Relaxed structures from a DFT study of these cases:
- W (Im-3m)
- pseudomorphic W on Ir(110)

They can include metastable forms and reference structures, such as a clean host or a free molecule. Learned potentials proposed many of the starting structures, and made any amorphous part.

Whole layers (Ir11W), relaxed in r2SCAN+rVV10 with the first 3 atoms held:
12
Lattice="2.7111 0 0 0 3.834 0 0 0 35.6" pbc="T T F"
Ir 0 0 2
Ir 1.355 1.917 3.355
Ir 0 0 4.711
Ir 1.355 1.917 6.073
Ir 0 0 7.396
Ir 1.355 1.917 8.752
Ir 0 0 10.117
Ir 1.355 1.917 11.466
Ir 0 0 12.837
Ir 1.355 1.917 14.203
Ir 0 0 15.674
W 1.355 1.917 16.799

Whole layers (Ir11W), relaxed in PBEsol with the first 3 atoms held:
12
Lattice="2.7085 0 0 0 3.8304 0 0 0 35.5665" pbc="T T F"
Ir 0 0 1.998
Ir 1.354 1.915 3.352
Ir 0 0 4.707
Ir 1.354 1.915 6.064
Ir 0 0 7.389
Ir 1.354 1.915 8.744
Ir 0 0 10.105
Ir 1.354 1.915 11.457
Ir 0 0 12.823
Ir 1.354 1.915 14.186
Ir 0 0 15.652
W 1.354 1.915 16.782

Whole layers (Ir11W), relaxed in rev-vdW-DF2 with the first 3 atoms held:
12
Lattice="2.7288 0 0 0 3.8591 0 0 0 35.8332" pbc="T T F"
Ir 0 0 2.013
Ir 1.364 1.93 3.377
Ir 0 0 4.742
Ir 1.364 1.93 6.111
Ir 0 0 7.445
Ir 1.364 1.93 8.81
Ir 0 0 10.181
Ir 1.364 1.93 11.544
Ir 0 0 12.919
Ir 1.364 1.93 14.294
Ir 0 0 15.779
W 1.364 1.93 16.904

Whole layers (Ir11W), relaxed in RPBE with the first 3 atoms held:
12
Lattice="2.7481 0 0 0 3.8864 0 0 0 36.0866" pbc="T T F"
Ir 0 0 2.027
Ir 1.374 1.943 3.401
Ir 0 0 4.775
Ir 1.374 1.943 6.157
Ir 0 0 7.498
Ir 1.374 1.943 8.872
Ir 0 0 10.255
Ir 1.375 1.943 11.625
Ir 0.001 0 13.01
Ir 1.375 1.943 14.398
Ir 0.001 0 15.902
W 1.375 1.943 17.019

Whole layers (Ir11W2), relaxed in PBEsol with the first 3 atoms held:
13
Lattice="2.7085 0 0 0 3.8304 0 0 0 35.5665" pbc="T T F"
Ir 0 0 1.998
Ir 1.354 1.915 3.352
Ir 0 0 4.707
Ir 1.354 1.915 6.066
Ir 2.707 0 7.386
Ir 1.353 1.915 8.751
Ir 2.706 0 10.105
Ir 1.352 1.915 11.439
Ir 2.706 0 12.836
Ir 1.351 1.915 14.176
Ir 2.705 0 15.599
W 1.351 1.915 16.9
W 2.705 0 18.358

Whole layers (Ir11W2), relaxed in rev-vdW-DF2 with the first 3 atoms held:
13
Lattice="2.7288 0 0 0 3.8591 0 0 0 35.8332" pbc="T T F"
Ir 0 0 2.013
Ir 1.364 1.93 3.377
Ir 0 0 4.742
Ir 1.365 1.93 6.113
Ir 0.001 0 7.441
Ir 1.366 1.93 8.817
Ir 0.003 0 10.181
Ir 1.368 1.93 11.524
Ir 0.004 0 12.933
Ir 1.369 1.93 14.283
Ir 0.006 0 15.722
W 1.37 1.93 17.024
W 0.006 0 18.49

Whole layers (Ir11W2), relaxed in RPBE with the first 3 atoms held:
13
Lattice="2.7481 0 0 0 3.8864 0 0 0 36.0866" pbc="T T F"
Ir 0 0 2.027
Ir 1.374 1.943 3.401
Ir 0 0 4.775
Ir 1.374 1.943 6.158
Ir 2.748 0 7.492
Ir 1.373 1.943 8.879
Ir 2.747 0 10.253
Ir 1.373 1.943 11.604
Ir 2.747 0 13.026
Ir 1.373 1.943 14.385
Ir 2.747 0 15.836
W 1.372 1.943 17.147
W 2.745 0 18.622

Whole layers (Ir11W2, net moment 0.3 μB), relaxed in r2SCAN+rVV10 with the first 3 atoms held:
13
Lattice="2.7111 0 0 0 3.834 0 0 0 35.6" pbc="T T F"
Ir 0 0 2
Ir 1.355 1.917 3.355
Ir 0 0 4.711
Ir 1.356 1.917 6.076
Ir 0.001 0 7.393
Ir 1.357 1.917 8.762
Ir 0.002 0 10.117
Ir 1.359 1.917 11.451
Ir 0.004 0 12.853
Ir 1.36 1.917 14.193
Ir 0.004 0 15.616
W 1.36 1.917 16.925
W 0.005 0 18.398

Whole layers (Ir11W2), relaxed in r2SCAN+rVV10 with the first 3 atoms held:
13
Lattice="2.7111 0 0 0 3.834 0 0 0 35.6" pbc="T T F"
Ir 0 0 2
Ir 1.355 1.917 3.355
Ir 0 0 4.711
Ir 1.355 1.917 6.078
Ir 0 0 7.39
Ir 1.355 1.917 8.762
Ir 0 0 10.125
Ir 1.355 1.917 11.446
Ir 0 0 12.851
Ir 1.355 1.917 14.178
Ir 0 0 15.607
W 1.355 1.917 16.872
W 1.355 0 18.524

Whole layers (Ir11W2, net moment 0.5 μB), relaxed in r2SCAN+rVV10 with the first 3 atoms held:
13
Lattice="2.7111 0 0 0 3.834 0 0 0 35.6" pbc="T T F"
Ir 0 0 2
Ir 1.355 1.917 3.355
Ir 0 0 4.711
Ir 1.355 1.917 6.076
Ir 0 0 7.389
Ir 1.355 1.917 8.769
Ir 0 0 10.112
Ir 1.355 1.917 11.469
Ir 0 0 12.827
Ir 1.355 1.917 14.238
Ir 0 0 15.468
W 0 1.917 17.061
W 1.355 0 18.453

Whole layers (Ir11W2), relaxed in r2SCAN+rVV10 with the first 3 atoms held:
13
Lattice="2.7111 0 0 0 3.834 0 0 0 35.6" pbc="T T F"
Ir 0 0 2
Ir 1.355 1.917 3.355
Ir 0 0 4.711
Ir 1.355 1.917 6.074
Ir 0 0 7.386
Ir 1.355 1.917 8.772
Ir 0 0 10.108
Ir 1.355 1.917 11.468
Ir 0 0 12.839
Ir 1.355 1.917 14.209
Ir 0 0 15.477
W 0 1.917 17.093
W 0 0 18.715

Whole layers (Ir11W3), relaxed in PBEsol with the first 3 atoms held:
14
Lattice="2.7085 0 0 0 3.8304 0 0 0 35.5665" pbc="T T F"
Ir 0 0 1.998
Ir 1.354 1.915 3.352
Ir 0 0 4.707
Ir 1.353 1.915 6.065
Ir 2.707 0 7.386
Ir 1.351 1.915 8.749
Ir 2.704 0 10.106
Ir 1.35 1.915 11.441
Ir 2.706 0 12.831
Ir 1.349 1.915 14.178
Ir 0.001 0 15.624
W 1.35 1.915 16.866
W 2.704 0 18.458
W 1.051 1.915 19.84

Whole layers (Ir11W3), relaxed in rev-vdW-DF2 with the first 3 atoms held:
14
Lattice="2.7288 0 0 0 3.8591 0 0 0 35.8332" pbc="T T F"
Ir 0 0 2.013
Ir 1.364 1.93 3.377
Ir 0 0 4.742
Ir 1.364 1.93 6.113
Ir 0 0 7.442
Ir 1.363 1.93 8.815
Ir 2.727 0 10.182
Ir 1.363 1.93 11.527
Ir 0.001 0 12.928
Ir 1.363 1.93 14.286
Ir 0.007 0 15.751
W 1.366 1.93 16.988
W 0.004 0 18.594
W 1.043 1.93 19.98

Whole layers (Ir11W3), relaxed in RPBE with the first 3 atoms held:
14
Lattice="2.7481 0 0 0 3.8864 0 0 0 36.0866" pbc="T T F"
Ir 0 0 2.027
Ir 1.374 1.943 3.401
Ir 0 0 4.775
Ir 1.375 1.943 6.158
Ir 0.002 0 7.493
Ir 1.376 1.943 8.876
Ir 0.002 0 10.254
Ir 1.377 1.943 11.606
Ir 0.005 0 13.02
Ir 1.377 1.943 14.387
Ir 0.013 0 15.867
W 1.38 1.943 17.106
W 0.013 0 18.732
W 1.064 1.943 20.126

Whole layers (Ir11W3), relaxed in r2SCAN+rVV10 with the first 3 atoms held:
14
Lattice="2.7111 0 0 0 3.834 0 0 0 35.6" pbc="T T F"
Ir 0 0 2
Ir 1.355 1.917 3.355
Ir 0 0 4.711
Ir 1.358 1.917 6.076
Ir 0.002 0 7.394
Ir 1.36 1.917 8.759
Ir 0.006 0 10.118
Ir 1.362 1.917 11.453
Ir 0.005 0 12.847
Ir 1.364 1.917 14.194
Ir 2.711 0 15.646
W 1.363 1.917 16.883
W 0.008 0 18.49
W 1.682 1.917 19.887

Whole layers (Ir11W3), relaxed in r2SCAN+rVV10 with the first 3 atoms held:
14
Lattice="2.7111 0 0 0 3.834 0 0 0 35.6" pbc="T T F"
Ir 0 0 2
Ir 1.355 1.917 3.355
Ir 0 0 4.711
Ir 1.355 1.917 6.077
Ir 0 0 7.395
Ir 1.355 1.917 8.761
Ir 0 0 10.124
Ir 1.355 1.917 11.451
Ir 0 0 12.853
Ir 1.355 1.917 14.18
Ir 0 0 15.662
W 1.355 1.917 16.842
W 1.355 0 18.56
W 1.355 1.917 20.145

Whole layers (Ir11W3), relaxed in r2SCAN+rVV10 with the first 3 atoms held:
14
Lattice="2.7111 0 0 0 3.834 0 0 0 35.6" pbc="T T F"
Ir 0 0 2
Ir 1.355 1.917 3.355
Ir 0 0 4.711
Ir 1.355 1.917 6.076
Ir 0.001 0 7.394
Ir 1.356 1.917 8.759
Ir 2.711 0 10.118
Ir 1.356 1.917 11.453
Ir 0.003 0 12.847
Ir 1.356 1.917 14.194
Ir 0.01 0 15.646
W 1.358 1.917 16.883
W 0.003 0 18.491
W 1.041 1.917 19.887

Whole layers (Ir11W3), relaxed in r2SCAN+rVV10 with the first 3 atoms held:
14
Lattice="2.7111 0 0 0 3.834 0 0 0 35.6" pbc="T T F"
Ir 0 0 2
Ir 1.355 1.917 3.355
Ir 0 0 4.711
Ir 1.355 1.917 6.076
Ir 0 0 7.39
Ir 1.355 1.917 8.773
Ir 0 0 10.115
Ir 1.355 1.917 11.472
Ir 0 0 12.84
Ir 1.355 1.917 14.226
Ir 0 0 15.48
W 0 1.917 17.046
W 1.355 0 18.3
W 1.355 1.917 19.866

Whole layers (Ir11W3), relaxed in r2SCAN+rVV10 with the first 3 atoms held:
14
Lattice="2.7111 0 0 0 3.834 0 0 0 35.6" pbc="T T F"
Ir 0 0 2
Ir 1.355 1.917 3.355
Ir 0 0 4.711
Ir 1.355 1.917 6.075
Ir 0 0 7.39
Ir 1.355 1.917 8.771
Ir 0 0 10.104
Ir 1.355 1.917 11.469
Ir 0 0 12.831
Ir 1.355 1.917 14.197
Ir 0 0 15.516
W 0 1.917 17.058
W 0 0 18.78
W 1.355 1.917 20.074

Whole layers (Ir11W3), relaxed in r2SCAN+rVV10 with the first 3 atoms held:
14
Lattice="2.7111 0 0 0 3.834 0 0 0 35.6" pbc="T T F"
Ir 0 0 2
Ir 1.355 1.917 3.355
Ir 0 0 4.711
Ir 1.355 1.917 6.075
Ir 0 0 7.391
Ir 1.355 1.917 8.775
Ir 0 0 10.108
Ir 1.355 1.917 11.474
Ir 0 0 12.828
Ir 1.355 1.917 14.199
Ir 0 0 15.513
W 0 1.917 17.087
W 0 0 18.801
W 0 1.917 20.402

Whole layers (Ir11W), relaxed in r2SCAN+rVV10 with the first 3 atoms held:
12
Lattice="2.7111 0 0 0 3.834 0 0 0 35.6" pbc="T T F"
Ir 0 0 2
Ir 1.355 1.917 3.355
Ir 0 0 4.711
Ir 1.355 1.917 6.068
Ir 0 0 7.395
Ir 1.355 1.917 8.759
Ir 0 0 10.108
Ir 1.355 1.917 11.499
Ir 0 0 12.846
Ir 1.355 1.917 14.205
W 0 0 15.591
Ir 1.355 1.917 16.855

Whole layers (Ir11W), relaxed in PBEsol with the first 3 atoms held:
12
Lattice="2.7085 0 0 0 3.8304 0 0 0 35.5665" pbc="T T F"
Ir 0 0 1.998
Ir 1.354 1.915 3.352
Ir 0 0 4.707
Ir 1.354 1.915 6.059
Ir 0 0 7.386
Ir 1.354 1.915 8.75
Ir 0 0 10.095
Ir 1.354 1.915 11.484
Ir 0 0 12.831
Ir 1.354 1.915 14.186
W 0 0 15.572
Ir 1.354 1.915 16.829

Whole layers (Ir11W), relaxed in rev-vdW-DF2 with the first 3 atoms held:
12
Lattice="2.7288 0 0 0 3.8591 0 0 0 35.8332" pbc="T T F"
Ir 0 0 2.013
Ir 1.364 1.93 3.377
Ir 0 0 4.742
Ir 1.364 1.93 6.106
Ir 0 0 7.441
Ir 1.364 1.93 8.816
Ir 0 0 10.171
Ir 1.364 1.93 11.571
Ir 0 0 12.928
Ir 1.364 1.93 14.295
W 0 0 15.681
Ir 1.364 1.93 16.956

Whole layers (Ir11W), relaxed in RPBE with the first 3 atoms held:
12
Lattice="2.7481 0 0 0 3.8864 0 0 0 36.0866" pbc="T T F"
Ir 0 0 2.027
Ir 1.374 1.943 3.401
Ir 0 0 4.775
Ir 1.374 1.943 6.151
Ir 0 0 7.493
Ir 1.374 1.943 8.878
Ir 0 0 10.242
Ir 1.374 1.943 11.653
Ir 2.748 0 13.019
Ir 1.374 1.943 14.398
W 2.748 0 15.792
Ir 1.374 1.943 17.075
